Relaxed structures: I41/a BaWO4(001) on P-43m Cu3NbSe4(100)

2 cells of BaWO4(001) on 2 of Cu3NbSe4(100), with [1-10] along [011]; the film is strained by +0.2% and +0.2% in the plane and −1.0% along its normal. The learned potential PET-MAD placed the film on the substrate, for up to three pairs of terminations. DFT then relaxed up to 6 Å on each side of the interface, with the rest of the substrate held and the rest of the film rigid, and the same atoms of each slab alone.

The interface (12 Ba, 24 Cu, 8 Nb, 48 O, 32 Se and 12 W atoms), relaxed in r2SCAN+rVV10:
136
Lattice="5.6223 5.6223 0 -5.6223 5.6223 0 0 0 53.76" pbc="T T F"
Cu 2.804 2.813 6.635
Se -1.383 4.239 7.749
Se 1.382 7.003 7.746
Se 1.373 1.376 7.771
Se -1.377 9.865 7.769
Nb 2.81 8.432 9.081
Nb 2.809 2.81 9.22
Cu -0.012 2.856 9.172
Cu -2.77 5.608 9.17
Cu 2.76 5.633 9.171
Cu 0.01 8.381 9.171
Se 4.21 7.029 10.541
Se 1.406 9.831 10.541
Se 1.393 4.223 10.607
Se -1.401 7.014 10.605
Cu -2.811 2.811 11.964
Cu 2.811 2.811 11.964
Se 1.397 1.397 13.36
Se -1.397 4.226 13.36
Se 4.226 4.226 13.36
Se 1.397 7.019 13.36
Nb -2.811 2.811 14.775
Cu 0 2.811 14.775
Nb 2.811 2.811 14.775
Cu -2.811 5.622 14.775
Cu 2.811 5.622 14.775
Cu 0 8.433 14.775
Se -1.397 1.397 16.189
Se -4.226 4.226 16.189
Se 1.397 4.226 16.189
Se -1.397 7.019 16.189
Cu -2.811 2.811 17.586
Cu 2.811 2.811 17.586
Se 1.397 1.397 18.983
Se -1.397 4.226 18.983
Se 4.226 4.226 18.983
Se 1.397 7.019 18.983
Nb -2.811 2.811 20.397
Cu 0 2.811 20.397
Nb 2.811 2.811 20.397
Cu -2.811 5.622 20.397
Cu 2.811 5.622 20.397
Cu 0 8.433 20.397
Se -1.397 1.397 21.811
Se -4.226 4.226 21.811
Se 1.397 4.226 21.811
Se -1.397 7.019 21.811
Cu -2.811 2.812 23.176
Cu 2.811 2.811 23.233
Se -1.409 4.249 24.545
Se 1.409 6.997 24.545
Se 4.202 4.216 24.629
Se -4.202 7.03 24.629
Nb -2.811 2.812 25.946
Cu 0.011 2.881 25.955
Cu -2.772 5.628 26.008
Cu 2.773 5.617 26.008
Cu -0.011 8.364 25.954
Nb 2.811 2.812 26.101
Se -1.349 1.411 27.348
Se 1.348 9.834 27.346
Se 1.349 4.249 27.413
Se -1.349 6.996 27.413
Cu 2.809 8.433 28.613
O -1.999 4.194 29.848
O 3.599 4.628 29.785
O -3.605 6.616 29.784
O 1.993 7.05 29.848
Ba 0.179 2.789 30.58
Ba -0.187 8.453 30.58
W -2.8 5.465 30.835
W 2.791 5.779 30.835
O 1.519 4.854 31.706
O -1.529 6.389 31.709
O -4.126 4.71 31.777
O 4.116 6.533 31.78
O 1.556 2.024 32.765
O -1.568 3.618 32.759
O 1.559 7.624 32.759
O -1.566 9.218 32.764
W 2.807 2.81 33.773
Ba -0.005 5.62 33.793
Ba 5.617 5.62 33.809
W 2.807 8.432 33.758
O -3.613 4.048 34.774
O 2.009 4.048 34.774
O -2.018 7.194 34.775
O 3.605 7.194 34.775
O 0.791 1.569 35.864
O -0.804 4.048 35.863
O 0.791 7.191 35.864
O -0.804 9.67 35.863
W -0.008 2.808 36.873
Ba -2.817 5.619 36.873
Ba 2.805 5.619 36.873
W -0.008 8.431 36.873
O -1.246 2.01 37.883
O 1.23 3.608 37.882
O -1.246 7.632 37.883
O 1.23 9.23 37.882
O -1.245 4.82 38.975
O 4.378 4.82 38.975
O -4.39 6.418 38.972
O 1.232 6.418 38.972
Ba 2.804 2.808 39.984
W -0.006 5.62 39.983
W 5.617 5.62 39.983
Ba 2.804 8.431 39.984
O -0.802 1.237 40.993
O 0.794 4.383 40.994
O -0.802 6.859 40.993
O 0.794 10.006 40.994
O -2.02 4.38 42.084
O 3.602 4.38 42.084
O -3.615 6.859 42.082
O 2.007 6.859 42.082
Ba -0.006 2.809 43.083
W -2.819 5.619 43.088
W 2.803 5.619 43.088
Ba -0.006 8.432 43.083
O -4.081 4.839 44.083
O 1.542 4.839 44.083
O -1.558 6.403 44.081
O 4.065 6.403 44.081
O 1.496 1.976 45.18
O -1.512 3.644 45.18
O 1.496 7.598 45.18
O -1.512 9.267 45.18
W 2.803 2.81 46.106
W 2.803 8.432 46.106
Ba -0.008 5.623 46.21
Ba 5.615 5.623 46.21
O -3.626 4.013 47.116
O 1.996 4.013 47.116
O -2.014 7.231 47.117
O 3.608 7.231 47.117

The strained slab of I41/a BaWO4(001) alone (12 Ba, 48 O and 12 W atoms), relaxed in r2SCAN+rVV10:
72
Lattice="5.6223 5.6223 0 -5.6223 5.6223 0 0 0 30.72" pbc="T T F"
O -2.014 4.426 6.686
O 3.608 4.426 6.686
O -3.619 6.816 6.687
O 2.004 6.816 6.687
Ba -0.007 2.808 7.587
Ba -0.007 8.43 7.587
W -2.817 5.62 7.707
W 2.805 5.62 7.707
O -4.121 4.78 8.635
O 1.502 4.78 8.635
O -1.517 6.459 8.639
O 4.106 6.459 8.639
O 1.546 2.021 9.7
O -1.559 3.595 9.698
O 1.546 7.643 9.7
O -1.559 9.218 9.698
W 2.806 2.808 10.697
Ba -0.006 5.619 10.716
Ba 5.616 5.619 10.716
W 2.806 8.43 10.697
O -3.614 4.047 11.705
O 2.008 4.047 11.705
O -2.018 7.193 11.706
O 3.604 7.193 11.706
O 0.79 1.567 12.795
O -0.805 4.046 12.794
O 0.791 7.19 12.795
O -0.805 9.668 12.794
W -0.008 2.807 13.804
Ba -2.817 5.618 13.804
Ba 2.805 5.618 13.804
W -0.008 8.429 13.804
O -1.247 2.008 14.814
O 1.23 3.606 14.813
O -1.247 7.63 14.814
O 1.23 9.229 14.813
O -1.245 4.819 15.906
O 4.377 4.819 15.906
O -4.39 6.417 15.903
O 1.232 6.417 15.903
Ba 2.804 2.807 16.915
W -0.006 5.619 16.914
W 5.616 5.619 16.914
Ba 2.804 8.429 16.915
O -0.803 1.236 17.924
O 0.793 4.382 17.925
O -0.803 6.858 17.924
O 0.793 10.004 17.925
O -2.021 4.379 19.015
O 3.602 4.379 19.015
O -3.616 6.857 19.013
O 2.006 6.857 19.013
Ba -0.006 2.808 20.014
W -2.819 5.618 20.019
W 2.803 5.618 20.019
Ba -0.006 8.43 20.014
O -4.081 4.838 21.014
O 1.541 4.838 21.014
O -1.558 6.401 21.012
O 4.064 6.401 21.012
O 1.496 1.974 22.111
O -1.513 3.643 22.111
O 1.496 7.596 22.111
O -1.513 9.265 22.111
W 2.802 2.808 23.037
W 2.802 8.431 23.037
Ba -0.008 5.621 23.141
Ba 5.614 5.621 23.141
O -3.626 4.011 24.047
O 1.996 4.011 24.047
O -2.014 7.229 24.049
O 3.608 7.229 24.049
